Relaxed point defects in GaGe7Rh8Nb8 (F-43m)

Each is one defect in a periodic cell, named by the atoms that it adds and removes. Nearby atoms may have rearranged, and its site needn't be the most stable one. Unless it was free, the lattice is the bulk crystal's, which may come from another functional.

One Nb vacancy (Ga4Ge28Nb31Rh32), relaxed in r2SCAN:
95
Lattice="0 11.8858 0 -11.8858 0 0 0 0 11.8858" pbc="T T T"
Nb -8.893 0.029 0.029
Nb -2.952 0.003 0.003
Nb -11.857 2.992 0.029
Nb -5.972 2.951 0.029
Ge -2.971 2.971 0.006
Nb -8.935 5.914 0.029
Nb -2.991 5.94 0.003
Nb -11.883 8.934 0.003
Ge -8.914 8.914 0.006
Nb -5.946 8.895 0.003
Ge -2.971 8.914 0.011
Ga -11.835 0.051 0.051
Ga -5.994 5.892 0.051
Rh -4.457 1.479 1.479
Rh -1.486 4.464 1.479
Rh -10.407 7.429 1.479
Rh -4.471 7.415 1.502
Rh -7.422 10.4 1.479
Rh -1.472 10.414 1.502
Rh -10.291 1.594 1.594
Rh -7.537 4.349 1.594
Nb -11.857 0.029 2.992
Nb -5.972 0.029 2.951
Ge -2.971 0.006 2.971
Ge -5.898 2.971 2.971
Nb -2.971 2.971 2.971
Ge -0.045 2.971 2.971
Nb -11.857 5.914 2.951
Nb -5.972 5.914 2.992
Ge -2.971 5.937 2.971
Ge -8.914 5.988 2.971
Ge -11.88 8.914 2.971
Nb -8.914 8.914 2.971
Ge -5.949 8.914 2.971
Nb -2.971 8.914 2.971
Ge -8.914 11.841 2.971
Rh -7.537 1.594 4.349
Rh -10.291 4.349 4.349
Rh -1.472 7.415 4.441
Rh -4.471 10.414 4.441
Rh -1.486 1.479 4.464
Rh -4.457 4.464 4.464
Rh -7.422 7.429 4.464
Rh -10.407 10.4 4.464
Nb -8.935 0.029 5.914
Nb -2.991 0.003 5.94
Ga -5.994 0.051 5.892
Nb -11.857 2.951 5.914
Nb -5.972 2.992 5.914
Ge -2.971 2.971 5.937
Ga -11.835 5.892 5.892
Nb -8.893 5.914 5.914
Nb -2.952 5.94 5.94
Nb -11.883 8.895 5.94
Ge -8.914 8.914 5.937
Nb -5.946 8.934 5.94
Ge -2.971 8.914 5.931
Ge -8.914 2.971 5.988
Ge -5.925 5.961 5.961
Ge -0.018 11.868 5.961
Rh -10.407 1.479 7.429
Rh -4.471 1.502 7.415
Rh -1.472 4.441 7.415
Rh -7.422 4.464 7.429
Rh -10.384 7.415 7.415
Rh -4.451 7.435 7.435
Rh -7.445 10.414 7.415
Rh -1.492 10.393 7.435
Nb -11.883 0.003 8.934
Ge -8.914 0.006 8.914
Nb -5.946 0.003 8.895
Ge -2.971 0.011 8.914
Ge -11.88 2.971 8.914
Nb -8.914 2.971 8.914
Ge -5.949 2.971 8.914
Nb -2.971 2.971 8.914
Nb -11.883 5.94 8.895
Ge -8.914 5.937 8.914
Nb -5.946 5.94 8.934
Ge -2.971 5.931 8.914
Ge -11.874 8.914 8.914
Nb -8.914 8.914 8.914
Ge -5.954 8.914 8.914
Nb -2.971 8.914 8.914
Rh -7.422 1.479 10.4
Rh -1.472 1.502 10.414
Rh -4.471 4.441 10.414
Rh -10.407 4.464 10.4
Rh -7.445 7.415 10.414
Rh -1.492 7.435 10.393
Rh -10.384 10.414 10.414
Rh -4.451 10.393 10.393
Ge -8.914 2.971 11.841
Ge -0.018 5.961 11.868
Ge -5.925 11.868 11.868

One Rh vacancy (Ga4Ge28Nb32Rh31), relaxed in r2SCAN:
95
Lattice="0 11.8858 0 -11.8858 0 0 0 0 11.8858" pbc="T T T"
Rh -10.39 1.496 1.496
Rh -4.456 1.488 1.488
Rh -7.429 4.457 1.493
Rh -1.496 4.465 1.488
Rh -10.398 7.43 1.488
Rh -4.446 7.439 1.494
Rh -7.421 10.39 1.488
Rh -1.503 10.382 1.496
Nb -8.91 2.976 2.976
Ge -5.931 2.979 2.979
Nb -2.981 2.981 2.981
Ge -0.007 2.974 2.974
Ge -2.975 5.94 2.994
Ge -8.906 5.955 2.979
Nb -5.934 5.952 2.967
Nb -0.011 5.954 2.986
Nb -8.905 8.904 2.981
Ge -5.946 8.911 2.994
Nb -2.979 8.907 2.974
Ge -0.004 8.904 2.981
Ge -8.912 11.879 2.974
Nb -5.932 11.874 2.986
Ge -2.981 11.882 2.981
Nb -0.005 11.881 2.973
Rh -7.429 1.493 4.457
Rh -1.496 1.488 4.465
Rh -10.393 4.457 4.457
Rh -4.451 4.484 4.484
Rh -7.401 7.435 4.484
Rh -1.528 7.432 4.479
Rh -10.397 10.39 4.465
Rh -4.453 10.357 4.479
Ge -2.975 2.994 5.94
Ga -0.024 5.945 5.945
Ge -8.892 8.911 5.94
Ga -5.941 11.862 5.945
Ge -8.906 2.979 5.955
Nb -5.934 2.967 5.952
Nb -0.011 2.986 5.954
Nb -8.919 5.952 5.952
Ge -5.916 5.97 5.97
Ge -2.999 8.886 5.983
Nb -0.002 8.904 5.955
Nb -8.9 11.874 5.954
Nb -2.982 11.884 5.955
Ge -0.007 11.879 5.953
Nb -3.105 6.078 6.078
Nb -5.808 8.78 6.078
Rh -10.398 1.488 7.43
Rh -4.446 1.494 7.439
Rh -7.401 4.484 7.435
Rh -1.528 4.479 7.432
Rh -10.392 7.439 7.439
Rh -7.407 10.357 7.432
Rh -1.515 10.371 7.438
Nb -5.808 6.078 8.78
Nb -3.105 8.781 8.781
Nb -8.905 2.981 8.904
Ge -5.946 2.994 8.911
Nb -2.979 2.974 8.907
Ge -0.004 2.981 8.904
Ge -8.892 5.94 8.911
Ge -2.999 5.983 8.886
Nb -0.002 5.955 8.904
Nb -8.912 8.907 8.907
Ge -5.903 8.886 8.886
Ge -0.026 8.913 8.913
Ge -8.905 11.882 8.904
Nb -5.931 11.884 8.904
Ge -2.973 11.86 8.913
Nb -0.009 11.877 8.91
Rh -7.421 1.488 10.39
Rh -1.503 1.496 10.382
Rh -10.397 4.465 10.39
Rh -4.453 4.479 10.357
Rh -7.407 7.432 10.357
Rh -1.515 7.438 10.371
Rh -10.389 10.382 10.382
Rh -4.448 10.371 10.371
Ge -8.912 2.974 11.879
Nb -5.932 2.986 11.874
Ge -2.981 2.981 11.882
Nb -0.005 2.973 11.881
Ga -5.941 5.945 11.862
Nb -8.9 5.954 11.874
Nb -2.982 5.955 11.884
Ge -0.007 5.953 11.879
Ge -8.905 8.904 11.882
Nb -5.931 8.904 11.884
Ge -2.973 8.913 11.86
Nb -0.009 8.91 11.877
Nb -8.912 11.881 11.881
Ge -5.933 11.879 11.879
Nb -2.976 11.877 11.877
Ga -0.003 11.883 11.883

One Ga vacancy (Ga3Ge28Nb32Rh32), relaxed in r2SCAN:
95
Lattice="0 11.8858 0 -11.8858 0 0 0 0 11.8858" pbc="T T T"
Nb -8.863 0 0
Ge -5.943 0 0
Nb -3.023 0 0
Nb -5.943 2.981 0
Ge -2.961 2.961 0.034
Nb 0 3.023 0
Nb -8.904 5.943 0
Ga -5.943 5.943 0
Nb -2.981 5.943 0
Ge 0 5.943 0
Ge -8.925 8.925 0.034
Nb -5.943 8.904 0
Nb 0 8.863 0
Rh -10.447 1.439 1.439
Rh -1.439 10.447 1.439
Rh -4.462 1.486 1.486
Rh -7.456 4.429 1.487
Rh -1.486 4.462 1.486
Rh -10.4 7.424 1.486
Rh -4.429 7.456 1.487
Rh -7.424 10.4 1.486
Nb -8.965 2.921 2.921
Nb -2.921 8.965 2.921
Nb -5.943 0 2.981
Ge -2.961 0.034 2.961
Nb 0 0 3.023
Ge -5.956 2.975 2.975
Nb -2.981 2.981 2.981
Ge -0.034 2.961 2.961
Ge -8.911 5.929 2.975
Nb -5.943 5.943 2.956
Nb 0 5.943 2.981
Ge -2.975 5.956 2.975
Ge -11.852 8.925 2.961
Nb -8.904 8.904 2.981
Ge -5.929 8.911 2.975
Ge -8.925 11.852 2.961
Rh -7.456 1.487 4.429
Rh -10.399 4.429 4.429
Rh -1.487 7.456 4.429
Rh -4.429 10.399 4.429
Rh -1.486 1.486 4.462
Rh -4.456 4.456 4.456
Rh -7.43 7.43 4.456
Rh -10.4 10.4 4.462
Nb -8.904 0 5.943
Ga -5.943 0 5.943
Nb -2.981 0 5.943
Ge 0 0 5.943
Ge -8.911 2.975 5.929
Nb -5.943 2.956 5.943
Nb 0 2.981 5.943
Nb -8.93 5.943 5.943
Ge -5.943 5.943 5.943
Nb -2.956 5.943 5.943
Ga 0 5.943 5.943
Nb -5.943 8.93 5.943
Ge -2.975 8.911 5.929
Nb 0 8.904 5.943
Ge -2.975 2.975 5.956
Ge -8.911 8.911 5.956
Rh -10.4 1.486 7.424
Rh -7.43 4.456 7.43
Rh -4.456 7.43 7.43
Rh -1.486 10.4 7.424
Rh -4.429 1.487 7.456
Rh -1.487 4.429 7.456
Rh -10.399 7.456 7.456
Rh -7.456 10.399 7.456
Ge -8.925 0.034 8.925
Nb -5.943 0 8.904
Nb 0 0 8.863
Ge -11.852 2.961 8.925
Nb -8.904 2.981 8.904
Ge -5.929 2.975 8.911
Nb -5.943 5.943 8.93
Ge -2.975 5.929 8.911
Nb 0 5.943 8.904
Ge -8.911 5.956 8.911
Ge -5.956 8.911 8.911
Nb -2.981 8.904 8.904
Ge -0.034 8.925 8.925
Ge -2.961 11.852 8.925
Nb -2.921 2.921 8.965
Nb -8.965 8.965 8.965
Rh -1.439 1.439 10.447
Rh -7.424 1.486 10.4
Rh -4.429 4.429 10.399
Rh -10.4 4.462 10.4
Rh -1.486 7.424 10.4
Rh -7.456 7.456 10.399
Rh -10.447 10.447 10.447
Rh -4.462 10.4 10.4
Ge -8.925 2.961 11.852
Ge -2.961 8.925 11.852

One Ge vacancy (Ga4Ge27Nb32Rh32), relaxed in r2SCAN:
95
Lattice="0 11.8858 0 -11.8858 0 0 0 0 11.8858" pbc="T T T"
Ga -0.028 0.012 0.012
Ge -2.96 2.938 0.014
Ge -8.924 3.005 0.009
Ge -11.852 5.932 0.011
Nb -2.927 5.899 0.044
Ge -8.91 8.929 0.001
Nb -5.943 8.91 0.006
Nb -8.965 0.051 0.051
Rh -10.432 1.54 1.54
Rh -4.462 1.487 1.487
Rh -7.425 4.447 1.495
Rh -1.45 4.415 1.528
Rh -10.397 7.438 1.489
Rh -4.431 7.424 1.503
Rh -7.443 10.413 1.496
Rh -1.493 10.383 1.496
Ge -2.96 0.014 2.938
Ge -8.924 5.934 2.938
Ge -8.924 0.009 3.005
Nb -8.856 2.971 2.971
Ge -5.935 2.971 2.971
Nb -3.02 2.971 2.971
Nb -5.94 5.946 2.967
Ge -2.96 5.929 3.005
Nb -0.007 5.99 2.978
Ge -11.88 8.914 2.971
Nb -8.912 8.914 2.971
Ge -5.945 8.914 2.971
Nb -2.975 8.914 2.971
Nb -0.007 11.839 2.965
Nb -5.94 11.882 2.976
Rh -7.425 1.495 4.447
Rh -1.45 1.528 4.415
Rh -10.432 4.403 4.403
Rh -7.443 7.415 4.447
Rh -1.493 7.446 4.447
Rh -4.431 10.405 4.44
Rh -4.462 4.456 4.456
Rh -10.397 10.391 4.454
Ge -11.852 0.011 5.932
Nb -2.927 0.044 5.899
Ge -8.924 2.938 5.934
Nb -5.94 2.967 5.946
Ge -2.96 3.005 5.929
Nb -8.965 5.892 5.892
Ge -5.956 5.947 5.947
Ga -0.028 5.931 5.931
Nb -11.882 8.909 5.944
Ge -8.91 8.9 5.941
Nb -5.943 8.919 5.937
Ga -5.926 11.881 5.948
Nb -0.007 2.978 5.99
Nb -2.973 5.953 5.953
Ge -2.973 8.928 5.951
Nb -8.899 11.878 5.951
Rh -10.397 1.489 7.438
Rh -4.431 1.503 7.424
Rh -7.443 4.447 7.415
Rh -1.493 4.447 7.446
Rh -10.394 7.423 7.423
Rh -4.457 7.433 7.433
Rh -7.436 10.388 7.441
Rh -1.477 10.412 7.417
Ge -8.91 0.001 8.929
Nb -5.943 0.006 8.91
Ge -11.88 2.971 8.914
Nb -8.912 2.971 8.914
Ge -5.945 2.971 8.914
Nb -2.975 2.971 8.914
Nb -11.882 5.944 8.909
Ge -8.91 5.941 8.9
Nb -5.943 5.937 8.919
Ge -2.973 5.951 8.928
Nb -8.921 8.914 8.914
Ge -5.939 8.914 8.914
Nb -2.963 8.914 8.914
Ge 0.001 8.914 8.914
Nb -11.882 11.884 8.92
Ge -2.973 11.877 8.9
Rh -7.443 1.496 10.413
Rh -1.493 1.496 10.383
Rh -4.431 4.44 10.405
Rh -10.397 4.454 10.391
Rh -7.436 7.441 10.388
Rh -1.477 7.417 10.412
Rh -10.394 10.406 10.406
Rh -4.457 10.395 10.395
Nb -0.007 2.965 11.839
Nb -5.94 2.976 11.882
Ga -5.926 5.948 11.881
Nb -8.899 5.951 11.878
Nb -11.882 8.92 11.884
Ge -2.973 8.9 11.877
Ge -5.956 11.882 11.882
Nb -2.973 11.876 11.876
